Relaxed structures from a DFT study of the intrinsic stacking fault on (111) in a random fcc Al0.667Zn0.333 alloy

They can include metastable forms and reference structures, such as a clean host or a free molecule. Learned potentials proposed many of the starting structures, and made any amorphous part.

The alloy (Al48Zn24), relaxed in r2SCAN:
72
Lattice="8.4108 -4.856 0 0 9.712 0 -1.4018 0.8093 13.7866" pbc="T T T"
Al 5.594 1.598 1.114
Al 7.006 4.032 1.148
Al 2.815 6.444 1.145
Al -0.002 6.452 1.123
Al 4.235 -0.83 1.157
Zn 7.017 -0.804 1.162
Al 0.002 1.634 1.155
Zn 2.803 1.608 1.172
Zn 1.401 4.043 1.157
Al 4.199 4.006 1.161
Zn 5.615 6.454 1.181
Al 1.416 8.887 1.168
Zn 5.598 -0.007 3.448
Al 1.45 2.423 3.447
Al 6.981 2.405 3.442
Al -0.003 4.849 3.428
Al 7.006 -2.43 3.454
Zn 2.824 -0.011 3.462
Zn 4.214 2.409 3.452
Al 2.81 4.848 3.465
Al 5.605 4.842 3.488
Zn 1.396 7.271 3.463
Al 4.191 7.279 3.457
Al 0.011 9.698 3.456
Al 1.402 0.819 5.742
Al 4.21 0.83 5.719
Al 7.001 0.799 5.748
Al 0.022 3.242 5.738
Zn 2.832 3.256 5.75
Al 1.415 5.665 5.746
Al -0.034 8.086 5.74
Al 2.808 8.087 5.744
Al 5.613 -1.642 5.758
Zn 5.588 3.241 5.75
Zn 4.216 5.645 5.758
Zn 6.993 5.655 5.753
Al 4.231 -0.796 8.043
Zn 7.013 -0.782 8.036
Al -0.026 1.635 8.027
Al 2.818 1.642 8.031
Al 5.619 1.652 8.038
Zn 4.198 4.045 8.006
Al 1.4 4.057 8.031
Al 6.977 4.062 8.016
Zn 0 6.482 8.025
Al 2.824 6.455 8.034
Zn 5.592 6.471 8.029
Al 1.403 8.895 8.035
Al 6.993 -2.408 10.313
Al 2.806 0.021 10.336
Zn 4.201 2.448 10.326
Zn 7.001 2.444 10.305
Al 1.415 2.464 10.342
Al 5.577 4.834 10.306
Al -0.001 4.905 10.316
Zn 2.811 4.853 10.297
Zn 1.389 7.282 10.297
Al 4.182 7.281 10.336
Al -0.01 9.712 10.328
Al 5.608 0.052 10.351
Al 5.598 -1.576 12.641
Al 1.401 0.824 12.647
Zn 4.218 0.827 12.621
Zn 7.018 0.808 12.615
Zn 2.83 3.23 12.601
Zn 5.598 3.218 12.586
Al 0.012 3.257 12.637
Al 1.421 5.648 12.607
Al 4.204 5.665 12.633
Al 6.991 5.669 12.623
Al -0.028 8.068 12.604
Al 2.789 8.099 12.62

The alloy (Al48Zn24), relaxed in r2SCAN:
72
Lattice="8.4108 -4.856 0 0 9.712 0 0 -1.6187 13.7825" pbc="T T T"
Zn 6.989 -4.042 1.126
Al 2.796 -1.63 1.129
Zn 8.408 -1.627 1.126
Al 1.402 0.818 1.137
Zn 4.218 0.799 1.116
Al 7.01 0.794 1.109
Zn 2.812 3.221 1.104
Al 5.588 3.223 1.121
Al 8.393 3.23 1.138
Al 1.399 5.62 1.122
Al 5.614 -1.625 1.175
Al 4.191 5.652 1.153
Al 2.829 -0.005 3.443
Zn 5.612 -0.003 3.45
Al 8.38 -0.015 3.442
Al 1.393 2.447 3.431
Al 4.196 2.408 3.42
Al 5.609 4.85 3.45
Al 1.409 7.269 3.443
Al 8.404 -4.855 3.452
Zn 4.23 -2.447 3.464
Zn 7.015 -2.439 3.465
Al 7.003 2.414 3.471
Zn 2.806 4.844 3.464
Al 2.801 -1.614 5.741
Al 5.615 -1.595 5.72
Al 1.417 0.811 5.739
Zn 4.235 0.827 5.746
Al 2.824 3.24 5.739
Al 4.217 5.661 5.741
Al 7.016 -4.077 5.762
Al 8.408 -1.617 5.759
Zn 6.984 0.826 5.762
Zn 5.615 3.213 5.764
Zn 8.382 3.217 5.767
Al 1.372 5.665 5.751
Al 5.639 -3.233 8.035
Al 1.38 -0.794 8.028
Al 4.221 -0.788 8.031
Al 7.02 -0.778 8.046
Zn 0.004 1.641 8.04
Al 2.806 1.635 8.032
Zn 5.594 1.617 8.041
Al 8.384 1.63 8.034
Al 4.23 4.026 8.042
Zn 1.405 4.059 8.04
Al 2.815 6.462 8.042
Zn 6.997 4.034 8.054
Al 8.399 -4.841 10.319
Al 4.224 -2.407 10.337
Al 7.011 -2.384 10.339
Al 2.822 0.037 10.333
Zn 5.611 0.013 10.319
Zn 8.405 0.013 10.31
Zn 4.212 2.423 10.313
Al 6.984 2.395 10.316
Al 1.4 2.477 10.319
Al 5.595 4.848 10.337
Zn 2.806 4.854 10.32
Al 1.399 7.282 10.326
Al 7.008 -4.017 12.642
Al 2.821 -1.595 12.626
Zn 5.618 -1.586 12.619
Zn 8.394 -1.606 12.594
Al 1.399 0.838 12.626
Zn 4.23 0.801 12.592
Zn 6.997 0.783 12.594
Al 2.829 3.217 12.604
Al 5.611 3.214 12.614
Al 8.398 3.229 12.62
Al 1.373 5.637 12.598
Al 4.212 5.675 12.628

The alloy (Al48Zn24), relaxed in r2SCAN:
72
Lattice="8.4108 -4.856 0 0 9.712 0 1.4018 0.8093 13.7927" pbc="T T T"
Al 5.606 -1.609 1.133
Zn 8.403 -1.618 1.121
Al 1.396 0.832 1.131
Zn 4.208 0.807 1.101
Al 7 0.785 1.089
Zn 2.811 3.222 1.107
Al 5.586 3.205 1.124
Al 8.387 3.235 1.125
Al 1.399 5.627 1.107
Al 4.207 5.652 1.128
Zn 7.003 5.668 1.123
Al 2.793 8.094 1.133
Al 8.405 -3.252 3.442
Zn 4.204 -0.806 3.408
Zn 6.994 -0.815 3.41
Al 2.831 1.596 3.408
Zn 5.618 1.605 3.394
Al 8.394 1.596 3.415
Al 1.389 4.021 3.419
Al 4.208 4.038 3.431
Zn 2.779 6.467 3.411
Al 5.591 6.484 3.427
Al 1.391 8.888 3.435
Al 6.997 4.037 3.467
Al 5.611 -1.622 5.732
Al 4.233 0.827 5.713
Al 7.015 0.808 5.724
Al 2.825 3.241 5.73
Al 4.205 5.677 5.742
Al 2.796 8.098 5.734
Al 8.42 -1.653 5.754
Zn 1.414 0.801 5.751
Zn 8.402 3.235 5.758
Zn 5.642 3.259 5.774
Zn 7.022 5.65 5.763
Al 1.4 5.662 5.752
Al 4.214 -0.814 8.037
Al 7.044 -0.811 8.039
Al 2.794 1.634 8.029
Al 5.625 1.642 8.039
Zn 7.004 4.049 8.043
Al 4.203 4.066 8.042
Al 5.623 6.456 8.047
Al 1.382 8.917 8.024
Zn 8.411 -3.254 8.052
Al 8.424 1.648 8.063
Zn 1.409 4.063 8.055
Zn 2.795 6.492 8.056
Al 7.001 -2.444 10.341
Al 2.807 0 10.329
Al 5.624 0.016 10.336
Al 1.401 2.436 10.325
Al 4.226 2.466 10.344
Al 8.394 4.815 10.329
Al 2.8 4.905 10.33
Zn 5.611 4.854 10.331
Zn 1.393 7.299 10.332
Zn 4.206 7.285 10.336
Al 8.413 0.039 10.351
Zn 7.009 2.443 10.353
Al 5.603 -1.61 12.624
Al 8.411 -1.587 12.637
Al 1.394 0.804 12.628
Al 4.215 0.829 12.63
Zn 7.004 0.837 12.616
Zn 5.626 3.238 12.606
Zn 8.395 3.209 12.609
Al 2.807 3.267 12.634
Al 4.23 5.646 12.609
Al 7.016 5.64 12.625
Zn 1.382 5.675 12.606
Al 2.772 8.063 12.608

The alloy (Al48Zn24), relaxed in r2SCAN:
72
Lattice="8.4108 -4.856 0 0 9.712 0 -1.4018 0.8093 13.7841" pbc="T T T"
Al 5.614 -1.61 1.141
Al 1.395 0.828 1.132
Zn 4.206 0.803 1.108
Al 7.006 0.792 1.105
Zn 0.002 3.242 1.131
Zn 2.805 3.221 1.127
Al 5.58 3.198 1.119
Al 1.4 5.64 1.122
Al 4.211 5.644 1.138
Zn 6.993 5.655 1.124
Al -0.023 8.086 1.13
Al 2.804 8.092 1.14
Zn 4.213 -0.804 3.402
Zn 6.998 -0.798 3.403
Al -0.026 1.622 3.409
Al 2.844 1.598 3.407
Zn 5.608 1.603 3.389
Al 1.387 4.035 3.41
Al 4.196 4.031 3.436
Al 6.986 4.031 3.434
Al -0.03 6.456 3.437
Zn 2.795 6.467 3.415
Al 5.584 6.486 3.427
Al 1.401 8.886 3.435
Al 4.205 -2.427 5.719
Al 6.992 -2.413 5.731
Al 2.791 -0.003 5.723
Al 5.6 0.03 5.68
Al 1.398 2.416 5.708
Zn 4.214 2.431 5.704
Zn 6.988 2.425 5.719
Al 2.821 4.84 5.731
Zn 5.597 4.849 5.711
Al -0.012 4.857 5.739
Al 1.38 7.265 5.737
Zn -0.035 9.71 5.696
Al 1.411 -0.803 8.038
Al 4.248 -0.813 8.028
Al 0.008 1.633 8.03
Al 2.833 1.636 8.035
Al 5.623 1.636 8.028
Zn 4.207 4.043 8.043
Al 7.003 4.047 7.989
Al 1.401 4.07 8.041
Al 2.81 6.474 8.045
Zn 5.622 6.457 8.049
Zn 7.025 -0.789 8.055
Zn 0.001 6.501 8.066
Al 7.015 -2.414 10.33
Al 0.008 -0.003 10.323
Al 2.831 0.018 10.34
Zn 7.006 2.435 10.332
Al 5.601 4.81 10.319
Al 0 4.908 10.342
Zn 2.814 4.858 10.338
Al 4.209 7.274 10.337
Al 5.616 0.042 10.353
Zn 4.211 2.442 10.358
Al 1.429 2.471 10.35
Zn 1.412 7.284 10.353
Al 2.811 -1.615 12.625
Al 5.615 -1.596 12.643
Al 1.424 0.828 12.628
Zn 4.204 0.831 12.635
Zn 6.99 0.819 12.631
Zn 2.821 3.237 12.631
Zn 5.596 3.205 12.622
Al 0.008 3.271 12.642
Al 1.426 5.646 12.624
Al 4.218 5.631 12.619
Al 7.007 5.655 12.625
Al -0.024 8.064 12.608

The alloy (Al48Zn24), relaxed in r2SCAN:
72
Lattice="8.4108 -4.856 0 0 9.712 0 0 -1.6187 13.7849" pbc="T T T"
Zn 7.001 -4.059 1.138
Al 2.815 -1.621 1.147
Al 5.619 -1.616 1.147
Zn 8.405 -1.621 1.137
Al 1.403 0.829 1.134
Zn 4.214 0.796 1.139
Al 7.001 0.788 1.122
Zn 2.802 3.221 1.139
Al 5.582 3.197 1.139
Al 8.391 3.234 1.128
Al 1.399 5.642 1.126
Al 4.216 5.645 1.14
Al 5.593 -3.228 3.424
Al 8.397 -3.235 3.415
Al 1.406 -0.817 3.429
Zn 4.225 -0.807 3.42
Zn 7.002 -0.807 3.416
Al 2.854 1.606 3.409
Zn 5.622 1.603 3.41
Al 8.381 1.601 3.428
Al 1.39 4.033 3.411
Al 4.205 4.036 3.432
Al 6.996 4.037 3.439
Zn 2.799 6.468 3.424
Zn 8.388 -4.854 5.704
Al 4.207 -2.427 5.703
Al 7.012 -2.448 5.721
Al 2.806 0.014 5.718
Al 5.612 0.023 5.691
Al 8.404 -0.013 5.728
Al 1.426 2.421 5.709
Zn 4.246 2.443 5.704
Zn 6.996 2.441 5.718
Al 2.819 4.847 5.72
Zn 5.615 4.84 5.71
Al 1.371 7.285 5.716
Zn 6.985 -4.031 7.991
Al 2.807 -1.611 8.01
Al 5.618 -1.599 8.013
Zn 8.41 -1.59 8.015
Al 1.373 0.833 8.016
Al 4.221 0.835 8.029
Al 7.031 0.818 8.019
Al 2.813 3.243 8.031
Zn 5.6 3.239 7.994
Al 8.387 3.264 8.008
Zn 1.412 5.667 8.007
Al 4.22 5.664 8.006
Al 8.408 -4.851 10.329
Al 4.233 -2.424 10.333
Al 7.016 -2.406 10.327
Al 2.814 0.031 10.34
Zn 8.395 0.02 10.335
Zn 4.193 2.434 10.345
Al 6.992 2.402 10.327
Al 1.38 2.476 10.345
Al 5.608 4.835 10.309
Zn 2.802 4.858 10.339
Al 1.411 7.273 10.313
Zn 5.602 0.006 10.354
Al 7.009 -4.025 12.637
Al 2.831 -1.608 12.632
Zn 5.607 -1.601 12.638
Zn 8.385 -1.601 12.634
Al 1.409 0.835 12.642
Zn 4.223 0.793 12.644
Zn 6.988 0.775 12.631
Al 2.828 3.216 12.628
Al 5.616 3.207 12.623
Al 8.41 3.226 12.625
Al 1.381 5.639 12.607
Al 4.216 5.667 12.624

The alloy (Al48Zn24), relaxed in r2SCAN:
72
Lattice="8.4108 -4.856 0 0 9.712 0 1.4018 0.8093 13.7786" pbc="T T T"
Al 1.401 0.832 1.141
Zn 4.216 0.81 1.146
Al 7.004 0.787 1.115
Zn 2.795 3.222 1.144
Al 5.582 3.199 1.143
Al 8.394 3.24 1.135
Al 1.396 5.642 1.126
Al 4.211 5.64 1.142
Al 5.623 -1.62 1.157
Zn 8.397 -1.625 1.158
Zn 7.003 5.644 1.158
Al 2.822 8.1 1.158
Al 8.402 -3.242 3.435
Zn 4.229 -0.813 3.439
Zn 6.997 -0.811 3.439
Al 2.852 1.61 3.422
Zn 5.619 1.606 3.437
Al 8.379 1.603 3.428
Al 1.386 4.036 3.416
Al 4.202 4.034 3.441
Zn 2.799 6.467 3.426
Al 5.594 6.473 3.435
Al 1.41 8.894 3.431
Al 6.998 4.031 3.459
Al 7.012 -2.449 5.731
Al 2.798 0.008 5.717
Al 5.612 0.025 5.696
Al 8.405 -0.01 5.728
Al 1.423 2.422 5.716
Zn 4.235 2.441 5.71
Zn 6.993 2.435 5.719
Zn 5.617 4.838 5.714
Zn 8.394 4.843 5.715
Al 2.821 4.853 5.715
Al 1.372 7.274 5.717
Al 4.206 7.283 5.712
Al 5.633 -1.609 8.011
Zn 8.416 -1.599 8.004
Al 1.371 0.82 8.003
Al 4.214 0.831 8.004
Al 7.023 0.837 8.025
Zn 5.601 3.237 7.992
Al 8.385 3.244 7.994
Al 2.807 3.251 8.008
Al 4.234 5.645 8.007
Zn 1.408 5.67 8.009
Zn 6.996 5.659 7.987
Al 2.802 8.086 8.011
Al 8.396 -3.217 10.298
Al 4.195 -0.793 10.308
Al 7.011 -0.769 10.327
Al 2.805 1.64 10.309
Zn 5.618 1.636 10.314
Zn 8.424 1.619 10.306
Zn 4.228 4.038 10.295
Al 6.989 4.021 10.29
Al 1.422 4.092 10.31
Zn 2.804 6.478 10.282
Al 5.598 6.479 10.309
Al 1.375 8.899 10.313
Al 5.622 -1.621 12.629
Al 8.423 -1.606 12.635
Al 1.413 0.806 12.62
Al 4.249 0.834 12.623
Zn 7.011 0.832 12.635
Zn 5.6 3.24 12.617
Zn 8.395 3.211 12.618
Al 2.801 3.272 12.632
Al 7.019 5.636 12.618
Zn 1.377 5.689 12.608
Al 4.194 5.654 12.603
Al 2.802 8.088 12.62
